Relaxed structures from a DFT study of an O dangling bond (backed by two Hf) near the interface of amorphous HfO2 on monolayer WSe2

They can include metastable forms and reference structures, such as a clean host or a free molecule. Learned potentials proposed many of the starting structures, and made any amorphous part.

A periodic cell (H7Hf50O104Se32W16, charge -1), relaxed in r2SCAN+rVV10:
209
Lattice="13.1978 0 0 0 11.4296 0 0 0 20.1295" pbc="T T T"
Se 6.988 3.528 1.544
Se 8.657 6.417 1.534
Se 2.025 0.666 1.631
Se 5.326 0.697 1.609
Se 8.671 0.676 1.558
Se 11.963 0.68 1.602
Se 0.395 3.529 1.594
Se 3.659 3.502 1.612
Se 10.331 3.528 1.562
Se 2.026 6.402 1.603
Se 5.298 6.394 1.565
Se 11.963 6.39 1.583
Se 0.394 9.254 1.602
Se 3.655 9.292 1.617
Se 7.018 9.277 1.569
Se 10.321 9.262 1.58
W 8.662 2.589 3.208
W 3.664 5.427 3.244
W 10.295 5.444 3.218
W 7.007 5.45 3.188
W 5.338 8.327 3.211
W 8.659 8.306 3.227
W 7.018 11.176 3.236
W 2.023 2.57 3.287
W 5.347 2.608 3.256
W 11.943 2.583 3.265
W 0.381 5.436 3.261
W 2.038 8.305 3.276
W 11.946 8.29 3.257
W 0.388 11.146 3.295
W 3.687 11.166 3.295
W 10.304 11.162 3.254
Se 5.347 6.402 4.831
Se 5.384 0.71 4.934
Se 8.656 0.703 4.906
Se 11.931 0.684 4.946
Se 0.373 3.546 4.943
Se 3.677 3.538 4.925
Se 7.036 3.568 4.862
Se 10.277 3.554 4.9
Se 2.024 6.389 4.918
Se 8.638 6.395 4.88
Se 11.92 6.384 4.925
Se 3.712 9.242 4.936
Se 10.29 9.249 4.92
Se 7.002 9.255 4.888
Se 2.035 0.67 4.969
Se 0.384 9.233 4.951
H 5.838 6.65 7.016
O 5.456 3.42 7.261
H 2.689 5.572 7.369
H 0.364 0.338 7.556
O 3.475 6.038 7.689
O 0.107 10.842 7.71
O 0.947 2.068 7.763
O 10.986 2.489 7.825
O 6.049 6.309 7.896
Hf 5.965 1.711 8.098
O 8.39 7.698 8.088
O 2.813 9.387 8.163
O 4.022 0.95 8.257
O 7.971 1.352 8.452
O 13.13 5.025 8.47
O 1.061 7.651 8.541
Hf 12.699 3.156 8.622
Hf 4.989 4.698 8.721
O 11.937 8.59 8.868
O 6.033 11.133 8.945
O 10.707 6.322 9.037
Hf 2.401 1.873 9.078
O 3.162 3.786 9.13
Hf 3.023 7.527 9.092
Hf 0.633 9.619 9.107
Hf 9.954 8.185 9.246
O 4.995 8.537 9.323
Hf 4.079 10.457 9.275
Hf 9.93 2.011 9.359
Hf 6.935 7.45 9.404
Hf 12.736 6.68 9.546
O 8.776 3.733 9.612
O 5.792 2.868 9.711
O 9.869 11.251 9.721
O 2.092 11.389 9.79
Hf 7.805 11.229 9.9
O 8.153 9.233 9.96
O 0.846 2.908 10.233
O 6.498 5.425 10.17
O 4.079 6.037 10.206
O 11.77 1.329 10.277
O 11.314 3.63 10.327
Hf 9.938 5.168 10.595
O 1.635 6.224 10.614
O 2.263 9.029 10.602
O 8.799 6.997 10.732
O 13.058 10.564 10.922
Hf 7.282 3.348 11.012
Hf 2.364 4.353 10.996
O 8.352 1.454 11.104
O 3.176 2.099 11.113
O 13.13 8.025 11.169
O 10.502 8.968 11.21
Hf 11.159 11.081 11.332
O 11.591 6.053 11.408
O 4.263 10.762 11.351
O 6.404 7.843 11.584
O 7.021 10.521 11.703
Hf 12.639 2.627 11.805
Hf 1.706 10.986 11.819
Hf 5.247 6.085 11.864
O 8.857 4.32 12.123
Hf 1.728 7.726 12.112
Hf 8.446 8.748 12.057
O 6.273 1.939 12.327
Hf 4.38 1.281 12.421
O 0.881 4.213 12.387
O 3.771 4.68 12.374
O 3.822 7.801 12.445
O 6.334 4.464 12.532
Hf 11.694 7.662 12.625
Hf 5.28 9.365 12.584
O 0.758 1.229 12.654
O 11.256 1.218 12.745
O 9.359 10.668 12.869
Hf 7.62 0.531 13.124
O 1.368 9.486 13.158
O 11.768 3.701 13.332
O 2.942 0.161 13.359
O 9.752 8.062 13.512
O 0.445 7.075 13.581
O 5.588 11.303 13.625
O 7.15 8.951 13.713
O 11.919 9.531 13.663
O 8.559 2.244 13.817
Hf 7.859 4.224 13.926
O 3.681 2.476 13.981
Hf 0.017 5.041 14.112
O 7.991 6.231 14.086
O 11.437 6.2 14.144
O 5.236 6.316 14.053
Hf 10.532 2.382 14.248
Hf 4.298 4.359 14.398
Hf 1.869 1.53 14.454
O 2.697 5.587 14.593
O 4.796 8.997 14.619
O 0.673 3.119 14.832
Hf 10.239 10.02 14.756
O 6.247 3.877 15.075
O 9.611 4.263 15.146
Hf 6.639 7.534 15.069
Hf 0.341 9.399 15.055
O 7.691 11.354 15.116
Hf 9.756 6.501 15.15
O 10.215 0.635 15.305
Hf 3.503 7.285 15.25
O 1.212 11.239 15.443
Hf 5.626 10.729 15.553
O 2.065 8.594 15.773
O 10.151 8.358 15.944
O 11.921 10.298 16.037
O 11.501 2.589 16.098
O 13.146 5.185 16.14
O 7.945 6.839 16.434
O 5.196 7.106 16.406
O 2.282 2.079 16.472
O 4.226 3.978 16.52
O 6.059 1.142 16.634
O 6.677 9.346 16.595
O 12.904 8.007 16.808
O 4.008 11.067 16.807
Hf 8.305 0.779 16.931
O 8.129 2.862 16.876
Hf 0.239 3.219 16.889
Hf 11.395 0.574 17.142
Hf 6.192 3.391 17.066
O 10.207 5.848 17.096
O 2.954 6.585 17.079
O 9.601 10.613 17.208
Hf 10.094 3.73 17.251
Hf 1.943 0.149 17.404
O 0.083 1.189 17.601
Hf 1.685 8.007 17.826
Hf 10.796 8.919 17.797
Hf 12.375 6.131 17.888
O 9.97 1.695 17.994
O 6.448 5.136 18.048
Hf 3.212 3.12 18.073
O 11.902 4.104 18.159
Hf 4.74 6.48 18.226
Hf 8.166 6.431 18.314
O 1.387 9.952 18.313
Hf 5.08 0.504 18.412
O 1.419 3.778 18.359
O 7.301 0.065 18.536
Hf 7.091 9.437 18.543
O 8.871 8.366 18.605
O 5.225 2.579 18.66
O 11.746 10.549 18.712
O 3.111 1.131 18.784
O 9.007 4.576 18.923
O 0.805 6.615 18.874
O 11.291 7.425 18.932
O 6.461 7.502 18.903
O 3.606 8.088 18.93
H 12.691 10.421 18.92
O 3.627 4.973 19.14
H 2.704 5.29 19.227
H 4.111 8.92 19.152
O 5.266 10.092 19.16
H 8.476 3.984 19.473

A periodic cell (H7Hf50O104Se32W16, charge -1), relaxed in r2SCAN+rVV10:
209
Lattice="13.1978 0 0 0 11.4296 0 0 0 20.1295" pbc="T T T"
Se 6.988 3.52 1.548
Se 8.654 6.408 1.543
Se 2.029 0.655 1.634
Se 5.327 0.686 1.613
Se 8.672 0.664 1.561
Se 11.966 0.669 1.603
Se 0.399 3.519 1.596
Se 3.662 3.495 1.616
Se 10.334 3.518 1.562
Se 2.031 6.393 1.608
Se 5.297 6.385 1.566
Se 11.966 6.38 1.585
Se 0.398 9.243 1.605
Se 3.661 9.279 1.627
Se 7.016 9.266 1.577
Se 10.322 9.253 1.583
W 8.666 2.578 3.209
W 6.996 5.444 3.193
W 10.298 5.431 3.22
W 5.34 8.306 3.223
W 8.659 8.3 3.232
W 7.019 11.166 3.241
W 2.026 2.56 3.29
W 5.348 2.597 3.259
W 11.946 2.574 3.266
W 0.384 5.427 3.263
W 3.673 5.42 3.25
W 2.04 8.294 3.282
W 11.948 8.28 3.26
W 0.39 11.136 3.297
W 3.69 11.156 3.301
W 10.306 11.152 3.256
Se 5.387 0.701 4.94
Se 8.659 0.693 4.908
Se 11.934 0.676 4.947
Se 0.375 3.537 4.944
Se 3.68 3.528 4.929
Se 10.28 3.543 4.901
Se 7.04 3.555 4.861
Se 2.028 6.378 4.922
Se 5.342 6.388 4.86
Se 8.638 6.385 4.877
Se 11.923 6.374 4.926
Se 3.715 9.229 4.942
Se 7.002 9.245 4.895
Se 10.292 9.24 4.924
Se 2.037 0.66 4.973
Se 0.385 9.223 4.955
H 6.74 6.221 7.162
O 5.484 3.463 7.266
H 2.661 5.544 7.416
H 0.349 0.334 7.562
O 3.452 6.022 7.7
O 0.079 10.844 7.726
O 0.952 2.085 7.76
O 10.978 2.483 7.825
O 6.08 6.309 7.859
Hf 5.973 1.73 8.084
O 8.338 7.653 8.102
O 4.014 0.98 8.235
O 2.776 9.422 8.161
O 7.974 1.356 8.441
O 13.12 5.014 8.482
O 1.052 7.641 8.549
Hf 12.685 3.145 8.624
Hf 4.995 4.711 8.736
O 11.911 8.572 8.853
O 10.673 6.311 9.013
O 6.021 11.18 8.951
Hf 2.404 1.892 9.073
Hf 3.039 7.554 9.053
Hf 0.624 9.609 9.105
O 3.165 3.826 9.176
Hf 9.916 8.172 9.237
O 5.017 8.626 9.246
Hf 4.07 10.491 9.261
Hf 9.911 2.007 9.356
Hf 6.86 7.471 9.416
Hf 12.698 6.683 9.518
O 8.76 3.724 9.61
O 5.779 2.86 9.708
O 9.857 11.241 9.713
O 2.087 11.42 9.798
O 8.133 9.232 9.943
Hf 7.794 11.234 9.898
O 4.3 6.262 10.108
O 0.82 2.878 10.239
O 6.542 5.36 10.232
O 11.749 1.319 10.282
O 11.291 3.622 10.331
Hf 9.908 5.167 10.582
O 1.783 6.213 10.606
O 2.263 9.044 10.601
O 8.801 7.008 10.748
O 13.043 10.545 10.92
Hf 7.257 3.359 11.024
Hf 2.307 4.293 11.039
O 8.352 1.452 11.101
O 3.168 2.125 11.12
O 13.151 7.984 11.139
O 10.503 8.964 11.196
O 4.273 10.772 11.341
Hf 11.141 11.068 11.325
O 11.573 6.053 11.381
O 6.402 7.863 11.575
O 7.025 10.522 11.706
Hf 12.598 2.605 11.807
Hf 1.689 10.974 11.817
Hf 5.274 6.095 11.871
O 8.822 4.339 12.117
Hf 1.757 7.709 12.094
Hf 8.448 8.748 12.053
O 6.268 1.924 12.316
O 3.765 4.738 12.317
Hf 4.377 1.27 12.404
O 0.83 4.198 12.392
O 3.832 7.82 12.464
O 0.746 1.224 12.649
O 6.286 4.432 12.595
Hf 11.703 7.653 12.605
Hf 5.282 9.377 12.596
O 11.249 1.197 12.761
O 9.363 10.668 12.862
Hf 7.619 0.531 13.124
O 1.364 9.468 13.154
O 2.935 0.162 13.347
O 11.727 3.693 13.326
O 0.453 7.026 13.535
O 9.763 8.075 13.509
O 5.583 11.307 13.631
O 7.155 8.953 13.71
O 11.934 9.516 13.654
O 8.557 2.25 13.811
O 3.675 2.495 13.947
Hf 7.873 4.235 13.938
Hf 13.174 5.032 14.111
O 8.002 6.244 14.087
O 11.426 6.204 14.131
O 5.26 6.341 14.053
Hf 10.522 2.366 14.263
Hf 1.868 1.54 14.443
Hf 4.354 4.355 14.365
O 2.754 5.567 14.589
O 4.808 9.005 14.634
Hf 10.259 10.011 14.737
O 0.649 3.109 14.823
O 6.28 3.893 15.104
Hf 6.649 7.55 15.082
Hf 0.353 9.411 15.052
O 7.684 11.364 15.119
O 9.614 4.265 15.156
Hf 9.757 6.511 15.16
Hf 3.52 7.276 15.246
O 10.193 0.624 15.327
O 1.221 11.243 15.434
Hf 5.631 10.736 15.562
O 2.063 8.577 15.757
O 10.141 8.372 15.946
O 11.921 10.308 16.023
O 11.496 2.582 16.103
O 13.138 5.185 16.134
O 7.95 6.832 16.443
O 5.207 7.105 16.413
O 2.282 2.083 16.455
O 4.246 3.962 16.499
O 6.062 1.147 16.646
O 6.691 9.353 16.602
O 12.899 8.008 16.806
O 4.011 11.072 16.811
Hf 8.312 0.777 16.941
O 8.139 2.857 16.89
Hf 0.237 3.216 16.885
Hf 6.203 3.395 17.085
O 10.22 5.853 17.096
O 2.962 6.583 17.077
Hf 11.394 0.569 17.158
Hf 10.099 3.731 17.261
O 9.604 10.62 17.263
Hf 1.949 0.157 17.398
O 0.086 1.19 17.599
Hf 1.69 8.005 17.816
Hf 10.795 8.918 17.805
Hf 12.378 6.134 17.89
O 9.979 1.701 18.009
Hf 3.219 3.128 18.054
O 6.447 5.14 18.067
O 11.909 4.104 18.16
Hf 4.741 6.489 18.233
O 1.426 3.786 18.341
Hf 8.162 6.434 18.327
O 1.388 9.953 18.293
Hf 5.081 0.509 18.421
O 7.298 0.073 18.549
O 8.873 8.362 18.616
Hf 7.098 9.446 18.554
O 5.221 2.584 18.67
O 11.777 10.534 18.708
O 3.108 1.142 18.776
O 9.014 4.582 18.929
O 0.812 6.617 18.869
O 11.296 7.424 18.939
O 6.462 7.51 18.91
O 3.604 8.096 18.927
H 12.728 10.399 18.892
O 3.63 4.972 19.133
H 2.707 5.287 19.221
H 4.109 8.927 19.15
O 5.267 10.094 19.161
H 8.491 3.991 19.487

A periodic cell (H7Hf50O104Se32W16, net moment 1 μB), relaxed in r2SCAN+rVV10:
209
Lattice="13.1978 0 0 0 11.4296 0 0 0 20.1295" pbc="T T T"
Se 8.653 6.415 1.547
Se 2.028 0.666 1.632
Se 5.327 0.692 1.627
Se 8.665 0.673 1.563
Se 11.961 0.67 1.609
Se 0.391 3.526 1.602
Se 3.663 3.497 1.616
Se 6.989 3.526 1.554
Se 10.329 3.528 1.577
Se 2.032 6.403 1.603
Se 5.3 6.389 1.584
Se 11.96 6.382 1.591
Se 0.391 9.252 1.61
Se 3.658 9.284 1.62
Se 7.021 9.271 1.579
Se 10.318 9.258 1.595
W 8.662 2.582 3.221
W 7.012 5.442 3.204
W 10.282 5.45 3.233
W 5.343 8.332 3.222
W 8.657 8.298 3.244
W 7.022 11.166 3.249
W 2.018 2.569 3.293
W 5.35 2.614 3.269
W 11.944 2.569 3.275
W 0.398 5.443 3.268
W 3.656 5.411 3.255
W 2.03 8.301 3.285
W 11.947 8.277 3.267
W 0.4 11.149 3.304
W 3.68 11.152 3.303
W 10.293 11.166 3.264
Se 5.341 6.396 4.836
Se 5.38 0.703 4.937
Se 8.653 0.7 4.924
Se 0.373 3.545 4.949
Se 3.678 3.531 4.942
Se 7.037 3.563 4.883
Se 10.279 3.551 4.911
Se 2.028 6.391 4.934
Se 8.634 6.393 4.907
Se 11.924 6.377 4.936
Se 3.709 9.235 4.948
Se 10.292 9.247 4.93
Se 7.002 9.251 4.909
Se 2.038 0.671 4.982
Se 11.932 0.676 4.958
Se 0.382 9.232 4.962
H 5.774 6.699 7.038
O 5.46 3.423 7.253
H 2.657 5.532 7.457
H 0.366 0.339 7.566
O 3.459 6.027 7.679
O 0.116 10.834 7.683
O 0.942 2.073 7.752
O 10.987 2.487 7.817
O 6.03 6.324 7.889
Hf 5.96 1.718 8.115
O 8.389 7.703 8.077
O 2.824 9.385 8.143
O 4.017 0.954 8.245
O 7.968 1.354 8.444
O 13.132 5.03 8.447
O 1.06 7.657 8.532
Hf 12.696 3.163 8.623
Hf 4.986 4.704 8.72
O 11.935 8.593 8.858
O 6.029 11.138 8.943
O 10.707 6.324 9.028
Hf 2.397 1.875 9.074
O 3.16 3.788 9.124
Hf 3.024 7.533 9.089
Hf 0.627 9.621 9.104
Hf 9.953 8.187 9.244
O 4.995 8.54 9.319
Hf 4.075 10.459 9.269
Hf 9.931 2.012 9.358
Hf 6.935 7.455 9.402
Hf 12.735 6.682 9.538
O 8.777 3.735 9.606
O 5.785 2.878 9.714
O 9.869 11.252 9.718
O 2.087 11.388 9.775
Hf 7.806 11.229 9.896
O 8.152 9.233 9.954
O 0.844 2.912 10.229
O 6.498 5.43 10.157
O 4.076 6.036 10.2
O 11.764 1.333 10.281
O 11.318 3.636 10.318
Hf 9.938 5.172 10.59
O 1.632 6.225 10.607
O 2.267 9.029 10.585
O 8.799 6.999 10.726
O 13.06 10.571 10.915
Hf 7.286 3.353 11.01
Hf 2.362 4.356 10.996
O 8.354 1.457 11.097
O 3.17 2.092 11.107
O 13.13 8.032 11.158
O 10.501 8.969 11.205
O 4.255 10.766 11.346
Hf 11.159 11.082 11.334
O 11.592 6.058 11.4
O 6.403 7.845 11.578
O 7.022 10.523 11.697
Hf 12.637 2.632 11.807
Hf 1.711 11.001 11.81
Hf 5.245 6.088 11.859
O 8.861 4.319 12.118
Hf 1.726 7.731 12.103
Hf 8.446 8.75 12.054
O 6.276 1.944 12.322
Hf 4.382 1.287 12.418
O 0.881 4.217 12.387
O 3.771 4.68 12.372
O 3.82 7.803 12.435
O 6.339 4.471 12.526
Hf 11.694 7.665 12.619
Hf 5.276 9.368 12.575
O 0.76 1.237 12.652
O 11.259 1.219 12.75
O 9.36 10.67 12.866
Hf 7.623 0.534 13.119
O 1.37 9.496 13.148
O 11.773 3.704 13.337
O 2.944 0.168 13.356
O 9.752 8.064 13.508
O 0.447 7.084 13.576
O 5.588 11.307 13.616
O 7.146 8.953 13.707
O 11.918 9.539 13.651
O 8.562 2.246 13.817
Hf 7.861 4.226 13.922
O 3.683 2.481 13.98
O 5.231 6.318 14.047
Hf 0.023 5.047 14.117
O 7.995 6.232 14.079
O 11.442 6.204 14.143
Hf 10.535 2.384 14.25
Hf 4.297 4.364 14.397
Hf 1.873 1.537 14.452
O 2.694 5.59 14.595
O 4.788 9 14.61
O 0.68 3.128 14.84
Hf 10.241 10.022 14.752
Hf 0.346 9.414 15.035
O 6.248 3.879 15.072
O 9.612 4.266 15.149
Hf 9.759 6.503 15.146
Hf 6.635 7.532 15.055
O 7.692 11.348 15.111
Hf 3.496 7.29 15.248
O 10.206 0.64 15.317
O 1.22 11.242 15.441
Hf 5.628 10.729 15.54
O 2.046 8.588 15.778
O 10.155 8.36 15.94
O 11.928 10.305 16.026
O 11.506 2.59 16.103
O 13.144 5.192 16.152
O 7.943 6.844 16.424
O 5.193 7.107 16.398
O 2.29 2.076 16.475
O 4.229 3.986 16.524
O 6.063 1.143 16.626
O 6.673 9.342 16.584
O 12.88 8.012 16.843
O 4.014 11.06 16.807
Hf 8.316 0.776 16.922
O 8.135 2.86 16.882
Hf 0.24 3.223 16.893
Hf 11.4 0.572 17.145
Hf 6.195 3.385 17.058
O 10.2 5.853 17.105
O 2.951 6.589 17.082
O 9.611 10.606 17.218
Hf 10.097 3.727 17.253
Hf 1.946 0.148 17.402
O 0.089 1.188 17.604
Hf 1.68 8.007 17.832
Hf 10.815 8.91 17.792
Hf 12.371 6.131 17.904
O 9.976 1.694 18
O 6.454 5.131 18.044
Hf 3.217 3.115 18.069
O 11.901 4.104 18.17
Hf 4.744 6.474 18.214
Hf 8.172 6.427 18.295
O 1.396 9.953 18.329
Hf 5.087 0.496 18.4
O 1.425 3.771 18.37
O 7.306 0.058 18.526
Hf 7.098 9.429 18.52
O 8.873 8.359 18.61
O 5.23 2.571 18.661
O 11.766 10.539 18.713
O 3.117 1.125 18.788
O 9.008 4.573 18.935
O 0.805 6.617 18.895
O 6.462 7.497 18.904
O 3.61 8.079 18.944
H 12.719 10.407 18.888
O 11.285 7.42 18.958
O 3.631 4.971 19.149
H 2.705 5.286 19.209
H 4.121 8.91 19.151
O 5.281 10.094 19.182
H 8.441 3.973 19.436

A periodic cell (H7Hf50O104Se32W16, charge -1), relaxed in HSE06+D3(BJ):
209
Lattice="13.1978 0 0 0 11.4296 0 0 0 20.1295" pbc="T T T"
Se 8.64 6.423 1.547
Se 2.012 0.674 1.633
Se 5.309 0.706 1.618
Se 8.655 0.684 1.563
Se 11.948 0.687 1.604
Se 0.382 3.536 1.598
Se 3.647 3.515 1.619
Se 6.972 3.537 1.553
Se 10.316 3.535 1.568
Se 2.013 6.409 1.61
Se 5.283 6.4 1.58
Se 11.947 6.399 1.583
Se 0.383 9.261 1.608
Se 3.639 9.297 1.624
Se 7 9.283 1.582
Se 10.304 9.27 1.588
W 5.332 2.617 3.248
W 8.646 2.596 3.2
W 3.651 5.435 3.242
W 6.991 5.457 3.185
W 10.281 5.45 3.208
W 5.321 8.332 3.208
W 8.642 8.313 3.219
W 11.932 8.297 3.246
W 7.002 11.184 3.227
W 10.289 11.171 3.243
W 2.011 2.579 3.277
W 11.93 2.59 3.254
W 0.366 5.444 3.25
W 2.024 8.31 3.269
W 0.373 11.154 3.283
W 3.671 11.172 3.286
Se 7.021 3.573 4.844
Se 5.335 6.41 4.818
Se 2.019 0.679 4.942
Se 5.367 0.716 4.906
Se 8.641 0.71 4.881
Se 11.917 0.691 4.919
Se 3.664 3.544 4.905
Se 0.36 3.553 4.916
Se 10.264 3.56 4.877
Se 2.008 6.394 4.899
Se 8.626 6.401 4.858
Se 11.906 6.391 4.899
Se 0.368 9.241 4.925
Se 3.695 9.25 4.915
Se 6.986 9.264 4.866
Se 10.276 9.257 4.894
H 5.881 6.617 7.012
O 5.453 3.417 7.266
H 2.713 5.584 7.342
H 0.373 0.323 7.563
O 3.49 6.04 7.68
O 0.127 10.826 7.707
O 0.957 2.065 7.769
O 10.987 2.492 7.824
O 6.071 6.297 7.899
Hf 5.966 1.717 8.104
O 8.397 7.701 8.101
O 2.816 9.388 8.172
O 4.028 0.949 8.267
O 7.972 1.349 8.453
O 13.123 5.017 8.466
O 1.072 7.641 8.549
Hf 12.702 3.15 8.615
Hf 4.991 4.699 8.726
O 11.944 8.571 8.872
O 6.038 11.144 8.95
O 10.71 6.313 9.045
Hf 2.406 1.871 9.085
O 3.165 3.789 9.144
Hf 3.04 7.529 9.079
Hf 0.641 9.603 9.104
Hf 9.927 2.013 9.35
Hf 9.958 8.171 9.257
O 5.005 8.545 9.303
Hf 4.087 10.458 9.279
Hf 6.939 7.453 9.409
Hf 12.744 6.669 9.546
O 8.777 3.727 9.626
O 5.805 2.878 9.71
O 9.866 11.259 9.72
O 2.111 11.388 9.813
Hf 7.807 11.231 9.903
O 8.165 9.234 9.969
O 0.845 2.897 10.228
O 6.501 5.426 10.184
O 4.106 6.07 10.193
O 11.769 1.324 10.266
O 11.313 3.62 10.323
Hf 9.944 5.161 10.597
O 1.648 6.198 10.623
O 2.271 9.015 10.605
O 8.814 7.003 10.739
O 13.055 10.553 10.912
Hf 7.283 3.345 11.026
Hf 2.362 4.325 11.012
O 8.347 1.451 11.103
O 3.188 2.118 11.117
O 13.143 8.008 11.169
O 10.514 8.971 11.221
O 4.295 10.755 11.35
Hf 11.158 11.085 11.317
O 11.593 6.048 11.405
O 6.412 7.849 11.581
O 7.046 10.518 11.716
Hf 12.637 2.602 11.797
Hf 1.69 10.953 11.829
Hf 5.256 6.091 11.866
O 8.842 4.333 12.121
Hf 1.744 7.701 12.107
Hf 8.467 8.758 12.064
O 6.275 1.927 12.331
Hf 4.381 1.268 12.416
O 0.878 4.169 12.392
O 3.779 4.696 12.366
O 3.838 7.803 12.467
O 0.753 1.203 12.649
O 6.328 4.457 12.551
Hf 11.716 7.647 12.627
Hf 5.304 9.367 12.593
O 11.262 1.206 12.732
O 9.371 10.66 12.886
Hf 7.625 0.53 13.136
O 1.379 9.448 13.164
O 2.937 0.16 13.34
O 11.745 3.681 13.306
O 0.457 7.001 13.536
O 9.776 8.079 13.537
O 5.587 11.298 13.627
O 7.176 8.949 13.712
O 11.969 9.487 13.698
O 8.574 2.248 13.808
Hf 7.872 4.229 13.933
O 3.681 2.472 13.971
Hf 13.182 5.006 14.09
O 8.011 6.229 14.117
O 11.43 6.193 14.14
O 5.272 6.324 14.054
Hf 10.537 2.359 14.249
Hf 1.867 1.53 14.444
Hf 4.331 4.351 14.382
O 2.764 5.582 14.603
O 4.845 8.998 14.627
Hf 10.299 9.98 14.747
O 0.637 3.082 14.822
O 6.268 3.874 15.088
Hf 6.654 7.548 15.074
Hf 0.38 9.378 15.094
O 7.655 11.409 15.136
O 9.614 4.255 15.157
Hf 9.766 6.5 15.173
Hf 3.546 7.288 15.238
O 10.261 0.596 15.275
O 1.222 11.246 15.445
Hf 5.622 10.751 15.567
O 2.155 8.634 15.759
O 10.182 8.349 15.983
O 11.481 2.578 16.107
O 13.14 5.153 16.108
O 11.935 10.264 16.077
O 5.221 7.111 16.412
O 2.269 2.083 16.463
O 4.239 3.962 16.512
O 7.959 6.889 16.454
O 6.661 9.387 16.63
O 6.053 1.16 16.673
O 13.056 7.937 16.699
O 4.013 11.095 16.821
O 8.122 2.867 16.903
Hf 0.224 3.212 16.885
Hf 8.272 0.79 16.97
Hf 11.383 0.565 17.13
Hf 6.185 3.391 17.074
O 10.188 5.841 17.106
O 2.981 6.593 17.069
O 9.564 10.64 17.213
Hf 10.094 3.73 17.267
Hf 1.93 0.162 17.402
O 0.067 1.185 17.593
Hf 12.403 6.163 17.829
Hf 1.712 8.009 17.803
Hf 10.667 8.959 17.859
O 9.961 1.691 17.989
O 6.448 5.146 18.045
Hf 3.201 3.128 18.06
O 11.906 4.13 18.135
Hf 4.732 6.48 18.224
O 1.411 3.775 18.344
Hf 8.136 6.428 18.322
O 1.376 9.95 18.279
Hf 5.062 0.521 18.434
O 7.276 0.068 18.573
Hf 7.03 9.444 18.583
O 5.206 2.592 18.669
O 8.83 8.383 18.671
O 11.705 10.56 18.731
O 3.095 1.148 18.782
O 0.807 6.627 18.847
O 8.995 4.588 18.939
O 6.444 7.496 18.924
O 11.328 7.461 18.874
O 3.615 8.079 18.946
H 12.647 10.404 18.904
O 3.616 4.973 19.136
H 2.698 5.289 19.221
H 4.109 8.909 19.17
O 5.23 10.107 19.191
H 8.477 4.002 19.498
